Relaxed point defects in CaY4AgAlBi (Ima2)

Each is one defect in a periodic cell, named by the atoms that it adds and removes. Nearby atoms may have rearranged, and its site needn't be the most stable one. Unless it was free, the lattice is the bulk crystal's, which may come from another functional.

One Bi vacancy (Ag8Al8Bi7Ca8Y32), relaxed in r2SCAN:
63
Lattice="0 -8.1161 8.1327 0 0 16.2654 -13.4903 -16.2322 16.2654" pbc="T T T"
Y -1.403 -2.75 6.855
Ag -3.314 -5.096 7.101
Ca -3.24 -8.09 8.126
Bi 0 0 8.123
Y -1.407 -5.263 9.431
Y -5.327 -9.4 10.891
Y -1.378 -9.428 10.97
Ag -3.305 -7.11 11.14
Ca -3.381 -4.093 12.2
Bi 0 -4.054 12.185
Al -3.382 -9.21 13.275
Y -5.326 -6.856 13.449
Y -1.421 -6.856 13.493
Y -8.155 -13.49 14.982
Y -5.343 -10.903 14.981
Y -1.383 -2.834 14.952
Ag -3.389 -5.079 15.223
Bi -6.745 -8.116 16.247
Ca -3.401 -8.082 16.269
Al -10.16 -13.275 17.326
Al -3.39 -11.08 17.341
Y -5.309 -13.461 17.528
Y -8.162 -10.934 17.537
Y -1.42 -5.339 17.537
Y -8.164 -14.948 19.024
Y -1.405 -9.409 19.031
Y -12.112 -14.921 19.102
Y -5.346 -9.403 19.072
Ag -10.185 -17.238 19.273
Ag -3.387 -7.095 19.293
Ca -10.109 -20.256 20.332
Bi -6.747 -12.177 20.312
Ca -3.378 -4.088 20.33
Bi 0 -4.062 20.317
Al -10.109 -15.139 21.408
Al -3.332 -9.205 21.417
Y -1.4 -6.825 21.546
Y -12.069 -17.492 21.626
Y -8.164 -17.492 21.581
Y -5.31 -6.862 21.63
Y -12.107 -21.514 23.084
Y -8.147 -13.446 23.114
Y -5.335 -10.858 23.115
Ag -10.102 -19.27 23.356
Ca -10.09 -16.266 24.401
Bi -6.745 -8.116 24.384
Al -10.101 -13.268 25.474
Al -3.331 -11.074 25.459
Y -12.07 -19.009 25.67
Y -5.328 -13.415 25.67
Y -8.181 -10.887 25.661
Y -12.085 -14.939 27.164
Y -8.144 -14.945 27.204
Ag -10.103 -17.253 27.426
Bi -6.743 -12.171 28.445
Ca -10.112 -20.26 28.463
Al -10.158 -15.144 29.55
Y -12.09 -17.523 29.679
Y -8.18 -17.487 29.763
Y -12.087 -21.598 31.253
Ag -10.176 -19.252 31.499
Ca -10.25 -16.258 32.524
Y -12.083 -19.085 33.829
